Relaxed point defects in CuLiO2La2Se2 (P4/nmm)

Each is one defect in a periodic cell, named by the atoms that it adds and removes. Nearby atoms may have rearranged, and its site needn't be the most stable one. Unless it was free, the lattice is the bulk crystal's, which may come from another functional.

O in place of one Cu atom (Cu15La32Li16O33Se32, charge -3), relaxed in r2SCAN:
128
Lattice="8.148 8.148 0 -8.148 8.148 0 0 0 17.8973" pbc="T T T"
Cu 2.14 2.186 0.027
Cu 0.997 7.155 0.016
Cu 5.063 7.211 0.009
Cu -1.032 9.112 0.014
Cu -2.992 11.081 0.03
Cu -0.965 13.219 0.025
Cu 3.129 5.297 0.236
O -4.722 11.565 0.854
Se 0.888 0.889 1.436
Se -3.082 5.064 1.488
Se 0.854 5.226 1.518
Se -2.944 8.975 1.531
Se 1.038 9.203 1.463
Se 5.053 9.235 1.478
Se 1.073 13.214 1.482
Se 5.367 5.403 1.635
La 3.103 3.111 3.016
La -0.992 3.092 3.125
La -5.065 7.155 3.127
La -0.998 7.15 3.148
La -1.004 11.232 3.148
La 3.08 7.164 3.168
La 7.174 7.188 3.189
La 3.068 11.224 3.153
O -1.002 1.076 4.425
O -3.044 3.077 4.39
O 1.012 3.086 4.363
O -5.078 5.105 4.393
O -1.019 5.104 4.422
O 3.081 5.149 4.385
O -3.049 7.131 4.421
O -7.083 7.152 4.423
O 1.042 7.169 4.433
O -5.068 9.164 4.362
O -0.992 9.197 4.422
O 3.069 9.201 4.413
O -3.008 11.233 4.377
O 1.033 11.223 4.399
O -0.975 13.265 4.445
O 5.111 7.19 4.462
La 1.069 1.073 5.567
La -3.043 5.11 5.601
La 1.044 5.102 5.566
La 5.108 5.114 5.582
La -3.054 9.197 5.563
La 1.028 9.191 5.614
La 5.112 9.208 5.622
La 1.045 13.264 5.608
Se -1.027 3.056 7.431
Se 3.051 3.052 7.41
Se -5.095 7.121 7.429
Se -1.021 7.127 7.417
Se 3.048 7.127 7.433
Se 7.128 7.128 7.42
Se -1.023 11.197 7.429
Se 3.046 11.198 7.434
Li 1.008 3.041 8.945
Li -1.028 5.088 8.936
Li 3.041 5.082 8.942
Li -3.06 7.118 8.939
Li 1.005 7.112 8.945
Li 5.084 7.111 8.943
Li 3.039 9.149 8.949
Li -5.104 9.153 8.94
Li -1.034 9.151 8.939
Li 7.12 9.151 8.938
Li -3.065 11.187 8.946
Li -1.035 13.232 8.939
Li 3.041 13.229 8.945
Li 1.004 15.265 8.941
Li 1.002 11.186 8.953
Li 5.081 11.188 8.951
Se -3.076 5.068 10.469
Se 0.996 5.077 10.468
Se -7.154 9.138 10.46
Se -3.066 9.139 10.465
Se 0.998 9.142 10.484
Se 5.067 9.139 10.475
Se -3.073 13.218 10.473
Se 0.995 13.21 10.475
La -1.075 3.007 12.26
La -5.131 7.058 12.255
La -1.053 7.08 12.3
La 3.02 7.087 12.288
La -5.136 11.148 12.296
La 3.009 11.146 12.296
La -1.051 11.156 12.286
La -1.059 15.224 12.301
O 0.929 3.008 13.392
O 3.015 5.072 13.444
O -5.13 9.06 13.386
O -3.065 11.151 13.442
O -1.066 5.044 13.482
O -3.092 7.063 13.476
O 0.985 7.086 13.501
O 5.053 7.084 13.502
O -1.047 9.119 13.5
O 3.012 9.117 13.519
O 7.074 9.117 13.481
O 0.977 11.15 13.52
O 5.035 11.151 13.479
O -1.053 13.188 13.505
O 3.011 13.172 13.481
O 0.981 15.208 13.481
La -3.1 5.036 14.747
La 0.973 5.007 14.732
La -7.157 9.125 14.726
La -3.128 9.101 14.72
La 5.069 9.131 14.749
La -3.111 13.174 14.743
La 0.969 9.105 14.754
La 0.992 13.207 14.752
Se -5.18 11.089 15.901
Se -1.11 3.037 16.402
Se -5.108 7.031 16.406
Se 3.032 7.04 16.436
Se -1.036 7.103 16.38
Se 7.086 7.087 16.378
Se 2.985 11.129 16.41
Se -1.104 11.181 16.454
Cu 7.05 9.137 17.835
Cu 0.985 15.194 17.822
Cu -1.076 5.069 17.873
Cu -3.067 7.059 17.856
Cu 3.056 9.092 17.886
Cu 0.951 11.222 17.884
Cu 5.038 11.235 17.865
Cu 3.078 13.181 17.873

O in place of one Cu atom (Cu15La32Li16O33Se32, charge -2, atomic moments summing to 0.8 μB), loosely relaxed in r2SCAN:
128
Lattice="8.148 8.148 0 -8.148 8.148 0 0 0 17.8973" pbc="T T T"
Cu -0.961 9.023 0.004
Se 5.068 5.612 1.292
Se -2.963 8.601 1.321
Se -7.147 9.141 1.435
Se 1 13.209 1.446
Se -3.07 4.968 1.474
Se 0.984 5.079 1.452
Se 1.059 9.134 1.459
Se 5.086 9.289 1.48
O -3.081 11.066 1.769
La -4.982 11.166 3.041
La -5.069 7.112 3.118
La 7.123 7.142 3.144
La -1.161 11.157 3.056
La -0.994 3.021 3.16
La -1.031 7.091 3.168
La 3.058 7.129 3.159
La 3.03 11.184 3.162
O 3.077 5.075 4.35
O -5.06 9.132 4.346
O -1.057 13.228 4.343
O 1.011 3.03 4.399
O -1.018 5.051 4.409
O -3.066 7.072 4.427
O 1.028 7.109 4.406
O 5.084 7.145 4.411
O -1.047 9.134 4.38
O 3.045 9.158 4.407
O 7.123 9.154 4.416
O 1.02 11.179 4.395
O 5.084 11.179 4.401
O 3.048 13.22 4.377
O 1.021 15.259 4.365
O -3.066 11.179 4.518
La 0.982 13.208 5.547
La -3.063 5.057 5.608
La 1.041 5.051 5.577
La -3.06 9.129 5.623
La -7.1 9.154 5.561
La 0.983 9.164 5.586
La 5.085 9.158 5.616
La -3.059 13.232 5.604
Se -1.031 3.03 7.429
Se -5.114 7.107 7.42
Se -1.034 7.105 7.429
Se 3.043 7.106 7.425
Se -5.112 11.179 7.433
Se -1.027 11.186 7.434
Se 3.036 11.185 7.426
Se -1.03 15.254 7.415
Li -1.033 5.072 8.945
Li 3.034 5.069 8.948
Li -3.074 7.107 8.949
Li 1 7.107 8.946
Li 5.08 7.106 8.946
Li -5.116 9.144 8.949
Li -1.033 9.146 8.949
Li 3.036 9.144 8.939
Li 7.118 9.142 8.94
Li 5.077 11.185 8.948
Li -1.03 13.22 8.948
Li 3.032 13.224 8.942
Li 1.001 15.254 8.944
Li 1.003 3.033 8.952
Li -3.071 11.184 8.952
Li 0.998 11.187 8.952
Se -3.078 5.075 10.486
Se 0.998 5.069 10.488
Se -7.147 9.141 10.493
Se -3.078 9.146 10.494
Se 0.995 9.145 10.489
Se 5.075 9.142 10.48
Se -3.073 13.216 10.49
Se 0.996 13.221 10.492
La -1.028 3.036 12.275
La -5.117 7.116 12.298
La -1.048 7.114 12.299
La 3.028 7.106 12.269
La -5.108 11.178 12.307
La -1.057 11.179 12.314
La 3.016 11.179 12.259
La -1.037 15.249 12.298
O 1.004 3.027 13.495
O -1.043 5.067 13.475
O 3.04 5.081 13.475
O -3.084 7.121 13.514
O 0.994 7.114 13.476
O 5.065 7.113 13.484
O -5.105 9.147 13.526
O -1.069 9.146 13.534
O 3.024 9.151 13.466
O 7.121 9.151 13.487
O -3.084 11.172 13.538
O 0.984 11.177 13.494
O 5.064 11.18 13.458
O -1.053 13.215 13.513
O 3.026 13.206 13.452
O 0.999 15.262 13.493
La -3.097 5.064 14.712
La 1.01 5.063 14.726
La 0.99 9.142 14.725
La 5.067 9.155 14.699
La 1.004 13.219 14.733
La 5.048 5.074 14.762
La -7.137 9.148 14.762
La -3.101 9.144 14.819
Se 7.125 7.15 16.348
Se -1.053 3.03 16.365
Se 3.021 3.103 16.442
Se -5.152 7.031 16.37
Se -1.005 7.035 16.357
Se 3.006 7.193 16.353
Se 3.022 11.178 16.355
Se -1.063 11.152 16.509
Cu -3.123 6.75 17.711
Cu 5.082 7.528 17.71
Cu 5.054 11.199 17.824
Cu -3.136 11.692 17.796
Cu -0.991 1.038 17.882
Cu 0.987 3.012 17.873
Cu -1.037 5.008 17.876
Cu 2.963 5.174 17.851
Cu 0.997 7.107 17.873
Cu 3.059 9.215 17.878
Cu 1.027 11.167 17.877
Cu 3.019 13.17 17.872
Cu -0.996 13.298 17.862
Cu 1.001 15.273 17.875

Se in place of one Li atom (Cu16La32Li15O32Se33, charge +1), relaxed in r2SCAN:
128
Lattice="8.148 8.148 0 -8.148 8.148 0 0 0 17.8973" pbc="T T T"
Cu -1.009 1.018 0.006
Cu -5.096 5.1 0.004
Cu -1.015 5.08 0.012
Cu 3.052 5.085 0.004
Cu -5.097 9.165 0.007
Cu -1.025 9.167 0.014
Cu 3.059 9.164 -0.001
Cu -1.015 13.25 0.012
Se 5.092 9.167 1.45
Se -3.062 5.096 1.457
Se 1.024 5.087 1.463
Se 5.086 5.094 1.457
Se -7.124 9.167 1.471
Se -3.067 9.168 1.468
Se 1.023 9.166 1.453
Se 1.023 13.247 1.463
La -1.026 3.056 3.098
La -5.096 7.131 3.15
La -1.023 7.133 3.102
La 3.05 7.133 3.123
La 7.122 7.131 3.096
La -1.023 11.202 3.102
La 3.05 11.202 3.123
La 3.052 3.056 3.151
O -1.025 5.096 4.331
O 1.007 7.142 4.35
O 5.092 7.136 4.349
O -1.022 9.167 4.346
O 7.104 9.167 4.338
O 5.092 11.198 4.349
O -1.025 13.24 4.331
O 1.001 3.062 4.354
O 3.053 5.098 4.372
O -3.053 7.131 4.372
O -5.095 9.167 4.427
O 3.051 9.167 4.368
O -3.053 11.204 4.372
O 1.007 11.194 4.35
O 3.052 13.237 4.372
O 1.001 15.272 4.354
La 0.957 1.019 5.544
La -3.032 5.065 5.556
La 0.991 5.119 5.552
La 5.117 5.121 5.557
La -3.007 9.168 5.558
La 1.015 9.168 5.579
La 5.077 9.167 5.575
La 0.99 13.215 5.554
Se -1.025 3.074 7.384
Se 3.057 3.303 7.374
Se -5.092 6.882 7.374
Se 3.057 7.122 7.391
Se -1.054 7.151 7.396
Se -1.055 11.182 7.398
Se 3.055 11.212 7.391
Se -1.023 15.259 7.384
Se -5.676 9.166 8.391
Li 0.914 3.211 8.937
Li -1.067 5.144 8.941
Li 1.001 7.149 8.938
Li 7.109 9.166 8.887
Li 1.001 11.183 8.938
Li -1.067 13.189 8.941
Li 0.915 15.121 8.938
Li -3.044 3.058 8.953
Li 5.105 7.128 8.953
Li -3.077 7.203 9.033
Li -1.007 9.166 8.99
Li 3.077 9.167 8.957
Li -3.077 11.131 9.034
Li 3.059 5.204 9.064
Li 3.059 13.129 9.063
Se -3.059 5.096 10.52
Se 0.993 5.114 10.512
Se 5.091 5.091 10.521
Se -7.111 9.165 10.507
Se 1.063 9.165 10.505
Se 5.136 9.167 10.49
Se 0.993 13.217 10.512
Se -2.931 9.167 10.643
La -1.041 3.094 12.316
La -5.048 7.123 12.331
La 3.06 7.135 12.32
La -1.009 7.154 12.329
La -5.047 11.209 12.33
La -1.009 11.178 12.329
La 3.061 11.197 12.321
La -1.043 15.24 12.319
O -1.006 1.019 13.478
O -3.046 3.06 13.537
O 1.025 3.052 13.491
O -5.08 5.093 13.536
O -1.014 5.093 13.546
O 3.068 5.091 13.536
O -7.124 7.133 13.492
O 1.036 7.13 13.541
O 5.101 7.125 13.538
O -5.082 9.166 13.533
O 3.073 9.166 13.535
O 1.036 11.202 13.54
O -1.015 13.239 13.545
O -3.044 7.124 13.566
O -0.991 9.166 13.585
O -3.043 11.208 13.565
La -7.127 9.167 14.73
La -3.049 5.093 14.785
La 1.03 5.088 14.756
La -3.044 9.166 14.78
La 1.04 9.166 14.785
La 5.108 9.167 14.752
La -3.05 13.239 14.784
La 1.029 13.244 14.755
Se -1.006 3.047 16.433
Se 3.051 3.05 16.435
Se -5.098 7.135 16.434
Se 3.067 7.124 16.437
Se 3.066 11.205 16.438
Se -1.006 15.284 16.432
Se -1.012 7.123 16.457
Se -1.012 11.209 16.456
Cu -3.045 3.058 17.88
Cu 1.023 3.051 17.888
Cu -7.124 7.136 17.888
Cu -3.065 7.135 17.886
Cu 1.034 7.121 17.887
Cu 5.101 7.13 17.878
Cu -3.063 11.201 17.887
Cu 1.033 11.213 17.887

Se in place of one Li atom (Cu16La32Li15O32Se33, charge -1), relaxed in r2SCAN:
128
Lattice="8.148 8.148 0 -8.148 8.148 0 0 0 17.8973" pbc="T T T"
Cu 3.083 5.049 0.017
Cu -0.987 5.05 0.009
Cu -5.071 9.133 0.008
Cu -1.004 9.126 0
Cu 3.09 9.121 0.006
Cu -0.997 13.209 0.012
Cu 3.082 13.212 0.018
Se 1.041 9.174 1.441
Se -3.031 5.093 1.453
Se 1.043 5.093 1.46
Se -7.109 9.175 1.463
Se -3.039 9.177 1.454
Se 5.124 9.167 1.455
Se -3.031 13.252 1.464
Se 1.037 13.255 1.457
La -1.005 7.155 3.113
La 3.092 7.164 3.128
La -0.987 11.225 3.139
La 3.077 11.206 3.138
La -0.989 3.058 3.16
La -5.079 7.151 3.157
La -5.067 11.223 3.164
La -0.968 15.315 3.166
O -5.077 5.086 4.321
O -0.998 5.12 4.334
O 3.088 5.143 4.323
O -3.029 7.152 4.336
O 1.037 7.168 4.335
O -3.012 11.227 4.342
O -0.977 1.039 4.417
O -3.036 3.054 4.358
O 1.036 3.075 4.372
O -7.101 7.158 4.394
O 5.133 7.168 4.365
O -5.07 9.185 4.383
O -0.999 9.183 4.36
O 3.08 9.178 4.372
O 1.039 11.208 4.368
O -0.976 13.267 4.368
La 1.038 5.149 5.534
La -3.049 5.11 5.577
La -3.025 9.18 5.587
La 1.038 9.188 5.595
La 5.112 9.191 5.613
La -3.007 13.281 5.573
La 1.068 13.252 5.606
La -7.078 9.193 5.666
Se 3.151 3.293 7.103
Se -5.017 6.946 7.237
Se -1.104 3.152 7.36
Se -1.019 7.18 7.383
Se 3.079 7.161 7.39
Se -1.037 11.191 7.41
Se 3.047 11.163 7.386
Se -0.956 15.326 7.434
Li 0.89 3.567 8.646
Li 3.094 5.133 8.932
Li 1.018 7.158 8.924
Li 5.137 7.153 8.949
Li -6.947 7.251 8.915
Li -3.2 7.262 8.949
Li 1.017 11.186 8.946
Li -1.01 13.234 8.944
Li 3.054 13.208 8.907
Li -0.88 1.099 8.974
Li -1.151 5.215 8.958
Li -1.003 9.166 8.986
Li 3.073 9.164 8.951
Se -6.001 9.855 9.031
Li -3.224 11.033 8.988
Li 5.069 11.208 8.961
Se -3.106 5.093 10.513
Se 0.962 5.157 10.491
Se 1.061 9.16 10.503
Se 5.104 9.17 10.493
Se -3.078 13.204 10.478
Se 1.028 13.212 10.488
Se -2.896 9.098 10.646
Se -7.309 8.935 10.932
La -5.12 11.122 12.231
La -1.061 3.017 12.315
La -5.102 7.063 12.328
La -1.036 7.108 12.302
La 3.036 7.092 12.278
La -1.031 11.135 12.291
La 3.041 11.165 12.292
La -1.071 15.176 12.338
O 0.998 3.02 13.51
O 3.029 5.032 13.472
O -1.032 5.053 13.528
O 1.02 7.092 13.519
O 5.05 7.068 13.534
O -5.105 9.12 13.538
O 3.047 9.126 13.517
O -3.087 11.154 13.501
O 1.014 11.159 13.525
O 5.073 11.166 13.536
O -1.049 13.167 13.546
O 3.045 13.188 13.549
O -3.063 7.08 13.558
O -1.01 9.131 13.566
O 7.088 9.113 13.551
O 0.992 15.194 13.581
La 1.012 5.044 14.724
La -7.153 9.119 14.731
La -3.073 9.131 14.741
La 5.068 9.119 14.75
La -3.105 13.165 14.733
La -3.063 5.051 14.765
La 1.017 9.124 14.753
La 1 13.179 14.773
Se -1.026 3.02 16.43
Se -5.107 7.098 16.444
Se -1.024 7.092 16.439
Se 3.045 7.087 16.433
Se -5.111 11.171 16.434
Se -1.041 11.17 16.444
Se -1.039 15.238 16.431
Se 3.047 11.167 16.45
Cu -3.052 3.054 17.887
Cu 0.998 3.061 17.885
Cu -3.072 7.14 17.883
Cu 1.011 7.117 17.879
Cu 5.081 7.125 17.881
Cu 7.163 9.127 17.895
Cu -3.086 11.22 17.891
Cu 0.994 11.222 17.885
Cu 0.991 15.296 17.879

Se in place of one Li atom (Cu16La32Li15O32Se33, charge -3), loosely relaxed in r2SCAN:
128
Lattice="8.148 8.148 0 -8.148 8.148 0 0 0 17.8973" pbc="T T T"
Cu -5.094 5.134 0.031
Cu -1.019 5.092 0.011
Cu 3.052 5.053 0.03
Cu -5.092 9.166 0.009
Cu 3.057 9.165 0.007
Cu -1.02 13.241 0.01
Se 0.997 9.168 1.429
Se 5.113 9.168 1.431
Se -3.051 5.101 1.461
Se 1.011 5.088 1.463
Se -7.117 9.17 1.469
Se -3.068 9.169 1.469
Se -3.051 13.235 1.46
Se 1.01 13.25 1.46
La 3.054 7.168 3.119
La 3.054 11.168 3.119
La -0.991 3.036 3.177
La 3.054 3.062 3.206
La -5.094 7.127 3.207
La -1.047 7.152 3.176
La -1.047 11.184 3.176
La -0.991 15.3 3.174
O -1.02 5.095 4.344
O 3.055 5.169 4.25
O 1.005 7.173 4.348
O 5.102 7.171 4.348
O 1.006 11.165 4.347
O 5.103 11.164 4.347
O -1.021 13.242 4.345
O 3.055 13.167 4.25
O -0.986 1.019 4.422
O 1.015 3.057 4.375
O -3.055 7.131 4.376
O -5.093 9.168 4.433
O -1.054 9.168 4.423
O 3.055 9.168 4.374
O -3.055 11.206 4.374
O 1.015 15.278 4.375
La -3.071 5.052 5.582
La 1.032 5.134 5.581
La 5.076 5.133 5.584
La 1.01 9.169 5.619
La 5.098 9.169 5.62
La 1.031 13.201 5.582
La -7.077 9.168 5.712
La -3.111 9.17 5.713
Se 3.053 3.521 7.035
Se -5.093 6.669 7.035
Se -0.996 3.037 7.424
Se -1.041 7.15 7.423
Se 3.055 7.214 7.389
Se 7.153 7.152 7.421
Se 3.053 11.122 7.389
Se -1.043 11.184 7.422
Li 1.303 2.793 8.943
Li -1.02 5.094 8.947
Li 3.055 5.135 8.894
Li 1.017 7.137 8.948
Li 5.093 7.136 8.948
Li -6.844 7.396 8.943
Li -3.341 7.394 8.943
Se -5.092 9.169 8.867
Li -3.341 10.942 8.942
Li 1.016 11.2 8.948
Li 5.091 11.199 8.947
Li -1.019 13.242 8.947
Li 3.054 13.201 8.894
Li -1.006 9.168 9.01
Li 3.054 9.168 8.953
Li 7.115 9.168 9.011
Se -3.077 5.111 10.477
Se 1.037 5.078 10.478
Se 5.071 5.075 10.478
Se 1.084 9.169 10.512
Se 5.025 9.168 10.511
Se 1.038 13.261 10.48
Se 0.618 1.02 10.866
Se -2.655 9.168 10.866
La -5.092 7.175 12.2
La -5.092 11.161 12.199
La -1.053 3.044 12.309
La -0.986 7.144 12.31
La 3.057 7.122 12.276
La 7.094 7.144 12.31
La -0.988 11.193 12.31
La 3.056 11.214 12.277
O 1.018 3.063 13.523
O -5.094 5.123 13.482
O -1.018 5.094 13.548
O 3.054 5.065 13.481
O -3.056 7.126 13.524
O 1.055 7.121 13.541
O 5.056 7.122 13.543
O -5.094 9.168 13.48
O 3.055 9.168 13.519
O -3.057 11.21 13.525
O 1.054 11.214 13.542
O 5.055 11.215 13.542
O -1.019 13.242 13.55
O 1.018 15.274 13.524
O -0.949 9.167 13.637
O 7.06 9.168 13.637
La 1.013 1.02 14.696
La -3.073 5.117 14.72
La 1.034 5.071 14.722
La -3.051 9.167 14.694
La -3.073 13.219 14.721
La 1.034 13.264 14.723
La 1.051 9.167 14.773
La 5.059 9.168 14.77
Se -1.012 3.064 16.431
Se -5.092 7.142 16.426
Se -1.026 7.124 16.432
Se -5.094 11.192 16.426
Se -1.026 11.212 16.432
Se -1.011 15.272 16.433
Se 3.055 7.111 16.456
Se 3.056 11.223 16.459
Cu -0.978 1.021 17.881
Cu -3.034 3.079 17.884
Cu 1.023 3.054 17.885
Cu -7.122 7.138 17.885
Cu -3.063 7.139 17.885
Cu 1 7.106 17.883
Cu 5.111 7.11 17.883
Cu -1.061 9.168 17.88
Cu -3.062 11.199 17.884
Cu 0.998 11.228 17.884

Se in place of one Li atom (Cu16La32Li15O32Se33, charge -2, atomic moments summing to 0.6 μB), relaxed in r2SCAN:
128
Lattice="8.148 8.148 0 -8.148 8.148 0 0 0 17.8973" pbc="T T T"
Cu -0.987 5.045 0.01
Cu 3.085 5.019 0.024
Cu -5.052 5.061 0.022
Cu -5.063 9.118 0.01
Cu 3.088 9.11 0.007
Cu -0.99 13.188 0.011
Se 1.037 9.194 1.436
Se 5.135 9.201 1.44
Se -3.022 5.123 1.459
Se 1.042 5.117 1.454
Se 5.125 5.125 1.453
Se -7.095 9.198 1.463
Se -3.036 9.194 1.458
Se 1.048 13.276 1.451
La -0.995 7.167 3.135
La 3.097 7.193 3.106
La -0.983 11.232 3.132
La 3.093 11.208 3.126
La -0.961 3.066 3.169
La 3.09 3.093 3.172
La -5.063 7.159 3.174
La -0.949 15.337 3.162
O -5.058 5.072 4.282
O -0.981 5.124 4.338
O 3.094 5.187 4.257
O -3.015 7.158 4.343
O 1.046 7.188 4.335
O 5.144 7.198 4.34
O -3.001 11.238 4.324
O 1.048 11.207 4.348
O -0.964 13.277 4.336
O -0.954 1.05 4.42
O -3.013 3.053 4.352
O 1.053 3.087 4.37
O -7.088 7.165 4.384
O -5.054 9.197 4.398
O -0.999 9.196 4.366
O 3.092 9.194 4.369
La -3.027 5.099 5.578
La 1.069 5.158 5.556
La 5.139 5.157 5.555
La -3.02 9.204 5.603
La 1.046 9.197 5.597
La 5.131 9.198 5.613
La 1.076 13.245 5.583
La -7.048 9.206 5.692
Se 3.155 3.444 7.024
Se -5.027 6.813 7.122
Se -1.012 3.091 7.41
Se -1.03 7.179 7.393
Se 3.078 7.203 7.378
Se 3.07 11.145 7.386
Se -1.033 11.187 7.405
Se -0.974 15.305 7.419
Li 1.128 3.185 8.771
Li 3.092 5.15 8.886
Li -1.086 5.16 8.946
Li 1.019 7.143 8.925
Li -6.932 7.261 8.903
Li 1.02 11.189 8.938
Li -1.032 13.22 8.943
Li 3.068 13.191 8.893
Li -0.942 1.038 9.008
Li 5.119 7.143 8.952
Li -3.372 7.414 8.957
Li -0.993 9.167 8.989
Li 3.067 9.166 8.954
Se -5.6 9.431 9.008
Li -3.364 10.954 8.984
Li 5.096 11.196 8.962
Se -3.106 5.101 10.498
Se 1.007 5.087 10.46
Se 1.069 9.155 10.505
Se 5.053 9.157 10.515
Se -3.088 13.202 10.483
Se 1.028 13.233 10.476
Se -2.767 9.123 10.748
Se 0.654 0.894 10.969
La -5.144 11.12 12.217
La -1.09 3.011 12.332
La -5.144 7.097 12.282
La -1.043 7.105 12.3
La 3.026 7.086 12.282
La -1.038 11.143 12.303
La 3.026 11.173 12.291
La 7.054 7.06 12.352
O 0.98 3.027 13.532
O 3.015 5.027 13.48
O -1.052 5.061 13.542
O -3.091 7.09 13.538
O 1.01 7.087 13.524
O -5.127 9.124 13.515
O 3.024 9.128 13.521
O -3.101 11.157 13.512
O 1.008 11.165 13.534
O 3.02 13.214 13.522
O 5.019 7.07 13.56
O -1.008 9.127 13.596
O 7.032 9.124 13.635
O 5.033 11.175 13.554
O -1.06 13.172 13.565
O 0.979 15.202 13.589
La 0.973 0.977 14.726
La 0.998 5.041 14.728
La -3.097 5.07 14.745
La -3.089 9.13 14.722
La -3.122 13.161 14.736
La 1.007 9.123 14.759
La 5.028 9.123 14.78
La 0.99 13.191 14.769
Se -1.041 3.025 16.437
Se -5.116 7.097 16.439
Se -1.047 7.085 16.43
Se 3.02 7.075 16.446
Se -5.122 11.158 16.433
Se -1.052 11.16 16.442
Se -1.05 15.232 16.444
Se 3.03 11.17 16.454
Cu -0.961 0.974 17.889
Cu -3.073 3.117 17.883
Cu 0.988 3.092 17.883
Cu -7.159 7.18 17.879
Cu -3.085 7.17 17.884
Cu 0.968 7.156 17.88
Cu 5.06 7.163 17.883
Cu -1.011 9.104 17.891
Cu -3.095 11.242 17.889
Cu 0.981 11.253 17.884

Se in place of one La atom (Cu16La31Li16O32Se33, charge +1), loosely relaxed in r2SCAN:
128
Lattice="8.148 8.148 0 -8.148 8.148 0 0 0 17.8973" pbc="T T T"
Cu -1.001 5.102 0.025
Cu 3.038 5.099 0.023
Cu 1.021 7.131 0.019
Cu 5.088 7.14 -0.001
Cu -1.014 9.167 0.038
Cu 3.055 9.166 0.038
Cu 1.018 11.206 0.02
Cu -1.006 13.236 0.025
Cu 3.036 13.238 0.026
Se 1.02 1.024 1.429
Se -3.055 5.089 1.484
Se 1.019 5.079 1.516
Se 5.089 5.089 1.488
Se -3.062 9.163 1.51
Se 1.021 9.166 1.527
Se 5.106 9.163 1.516
Se 1.014 13.257 1.518
La -1.068 3.103 3.078
La -5.042 7.088 3.082
La 7.073 7.074 3.079
La -5.049 11.238 3.082
La -0.999 7.146 3.216
La 3.035 7.141 3.217
La -1.002 11.183 3.215
La 3.036 11.185 3.215
O -0.744 1.018 4.366
O 1.019 2.783 4.361
O -0.983 5.049 4.385
O 3.017 5.052 4.394
O -3.091 7.159 4.385
O 5.127 7.165 4.39
O -7.127 7.408 4.353
O -5.344 9.166 4.37
O -3.091 11.17 4.387
O 5.127 11.165 4.387
O -0.981 13.279 4.389
O 3.017 13.276 4.392
O 1.018 7.106 4.459
O -1.039 9.165 4.454
O 3.07 9.164 4.462
O 1.018 11.219 4.46
Se 1.003 1.01 5.009
La -3.054 5.092 5.644
La -3.056 13.236 5.643
La 1.013 5.041 5.669
La -3.111 9.165 5.661
La 1.008 9.161 5.697
La 5.123 9.168 5.675
La 1.018 13.273 5.673
Se -1.086 3.119 7.389
Se 3.12 3.124 7.397
Se -5.028 7.061 7.39
Se -1.019 7.126 7.385
Se 3.057 7.13 7.388
Se 7.063 7.064 7.383
Se -1.02 11.204 7.388
Se 3.057 11.205 7.387
Li -0.996 1.018 8.858
Li 1.016 3.036 8.868
Li -7.131 7.152 8.863
Li -5.116 9.166 8.862
Li -3.052 3.074 8.965
Li -5.074 5.096 8.962
Li -1.036 5.09 8.959
Li 3.074 5.093 8.964
Li -3.058 7.113 8.963
Li 1.017 7.122 8.954
Li 5.097 7.112 8.963
Li -1.028 9.165 8.951
Li 3.063 9.167 8.954
Li -3.057 11.223 8.965
Li 1.017 11.212 8.955
Li -1.036 13.244 8.958
Se 1.017 1.02 10.456
Se -3.055 5.094 10.523
Se 1.02 5.092 10.479
Se 5.094 5.093 10.524
Se -3.059 9.17 10.478
Se 1.018 9.169 10.477
Se 5.098 9.166 10.476
Se 1.017 13.248 10.475
La -1.016 3.059 12.266
La 3.054 3.055 12.268
La -5.093 7.135 12.266
La -1.018 7.132 12.278
La 3.058 7.133 12.28
La 7.132 7.135 12.262
La -1.017 11.209 12.275
La 3.056 11.206 12.279
O -1.016 1.021 13.503
O -3.056 3.055 13.511
O 1.017 3.057 13.502
O -5.095 5.095 13.509
O -1.017 5.096 13.51
O 3.055 5.095 13.508
O -7.13 7.137 13.502
O -3.055 7.136 13.51
O 1.02 7.133 13.512
O 5.095 7.135 13.509
O -5.094 9.168 13.503
O -1.019 9.17 13.515
O 3.057 9.17 13.516
O -3.054 11.205 13.505
O 1.018 11.207 13.514
O -1.016 13.244 13.508
La 1.018 1.023 14.716
La -3.058 5.094 14.715
La 1.019 5.091 14.715
La 5.093 5.094 14.714
La -3.061 9.171 14.719
La 1.019 9.169 14.724
La 5.099 9.167 14.72
La 1.018 13.249 14.716
Se -1.027 3.068 16.447
Se 3.071 3.07 16.445
Se -5.08 7.121 16.446
Se 7.12 7.121 16.45
Se -1.01 7.134 16.473
Se 3.053 7.133 16.477
Se -1.013 11.203 16.476
Se 3.051 11.203 16.478
Cu 1.025 3.072 17.863
Cu -7.123 7.122 17.865
Cu -3.046 7.14 17.888
Cu -5.081 9.172 17.892
Cu 7.114 9.172 17.891
Cu -3.05 11.187 17.89
Cu 5.09 11.183 17.894
